Relaxed structures: Co2Ni3As2

Films of Co2Ni3As2 were cut with (010) or (110) faces. Each has the bulk's composition, and bare surfaces. Indices refer to the conventional cell of the ordered crystal (Ibam). The in-plane lattice was held at the bulk's, and all atoms relaxed.

Co2Ni3As2 (Ibam), relaxed in PBEsol:
{"group": "Ibam", "cell": {"a": 5.595, "b": 11.027, "c": 5.153}, "sites": [["As", "8j", 0.2308, 0.3749, 0], ["Co", "8g", 0, 0.2307, 0.25], ["Ni", "4a", 0, 0, 0.25], ["Ni", "8j", 0.1737, 0.409, 0.5]]}

The (010) surface of Co2Ni3As2 (Ibam), 11.0 Å film, spin-polarized, relaxed in r2SCAN:
28
Lattice="5.1828 0 0 0 5.5946 0 0 0 23.6024" pbc="T T F"
Co 1.296 2.797 6.57
Co 3.887 2.797 6.57
As 2.591 1.225 7.616
As 0 4.37 7.616
Ni 0 0.992 7.956
Ni 2.591 4.603 7.956
Ni 1.296 2.797 9.049
Ni 3.887 2.797 9.049
Ni 2.591 0.974 10.039
Ni 0 4.621 10.039
As 0 1.302 10.402
As 2.591 4.292 10.402
Co 1.296 2.797 11.621
Co 3.887 2.797 11.621
Co 1.296 0 11.981
Co 3.887 0 11.981
As 2.591 1.495 13.2
As 0 4.1 13.2
Ni 0 1.823 13.563
Ni 2.591 3.771 13.563
Ni 1.296 0 14.554
Ni 3.887 0 14.554
Ni 2.591 1.806 15.646
Ni 0 3.789 15.646
As 0 1.572 15.987
As 2.591 4.022 15.987
Co 1.296 0 17.033
Co 3.887 0 17.033

The (010) surface of Co2Ni3As2 (Ibam), 11.0 Å film, spin-polarized, relaxed in PBEsol:
28
Lattice="5.1535 0 0 0 5.5947 0 0 0 23.6024" pbc="T T F"
Co 1.288 2.797 6.655
Co 3.865 2.797 6.655
As 2.577 1.212 7.625
As 0 4.383 7.625
Ni 0 1.018 7.956
Ni 2.577 4.577 7.956
Ni 1.288 2.797 9.082
Ni 3.865 2.797 9.082
Ni 2.577 0.932 9.993
Ni 0 4.663 9.993
As 0 1.309 10.424
As 2.577 4.286 10.424
Co 1.288 2.797 11.621
Co 3.865 2.797 11.621
Co 1.288 0 11.981
Co 3.865 0 11.981
As 2.577 1.489 13.178
As 0 4.106 13.178
Ni 0 1.865 13.609
Ni 2.577 3.729 13.609
Ni 1.288 0 14.521
Ni 3.865 0 14.521
Ni 2.577 1.78 15.646
Ni 0 3.815 15.646
As 0 1.586 15.977
As 2.577 4.009 15.977
Co 1.288 0 16.947
Co 3.865 0 16.947

The (110) surface of Co2Ni3As2 (Ibam), 10.0 Å film, relaxed in r2SCAN:
28
Lattice="5.1828 0 0 -2.5914 6.2082 0 0 0 22.154" pbc="T T F"
As 0 3.05 6.634
Ni 2.591 3.297 6.611
Ni 0 5.432 7.427
Co 1.308 1.342 7.583
Co 3.875 1.342 7.583
As 2.591 5.586 7.644
Ni -1.286 3.69 8.577
Ni 1.286 3.69 8.577
As 2.591 1.774 9.373
Co -1.33 5.947 9.689
Co 1.33 5.947 9.689
Ni 0 1.952 9.791
As 0 4.261 10.547
Ni 2.591 3.801 10.649
Ni 2.591 0.99 11.505
As 0 0.53 11.607
Ni 0 2.838 12.363
Co -1.262 5.052 12.465
Co 1.262 5.052 12.465
As 2.591 3.016 12.781
Ni 1.286 1.101 13.577
Ni 3.897 1.101 13.577
As 0 5.413 14.51
Co -1.308 3.449 14.571
Co 1.308 3.449 14.571
Ni 2.591 5.567 14.727
Ni 2.591 1.494 15.543
As 0 1.741 15.52

The (110) surface of Co2Ni3As2 (Ibam), 10.0 Å film, relaxed in PBEsol:
28
Lattice="5.1535 0 0 -2.5767 6.1827 0 0 0 22.154" pbc="T T F"
As 0 3.054 6.636
Ni 2.577 3.291 6.612
Ni 0 5.42 7.423
Co 1.302 1.347 7.583
Co 3.851 1.347 7.583
As 2.577 5.567 7.638
Ni -1.279 3.683 8.583
Ni 1.279 3.683 8.583
As 2.577 1.774 9.382
Co -1.321 5.927 9.681
Co 1.321 5.927 9.681
Ni 0 1.95 9.788
As 0 4.247 10.557
Ni 2.577 3.797 10.65
Ni 2.577 0.974 11.504
As 0 0.524 11.597
Ni 0 2.821 12.366
Co -1.255 5.027 12.473
Co 1.255 5.027 12.473
As 2.577 2.997 12.772
Ni 1.279 1.088 13.571
Ni 3.874 1.088 13.571
As 0 5.387 14.516
Co -1.302 3.424 14.571
Co 1.302 3.424 14.571
Ni 2.577 5.534 14.731
Ni 2.577 1.48 15.542
As 0 1.717 15.518
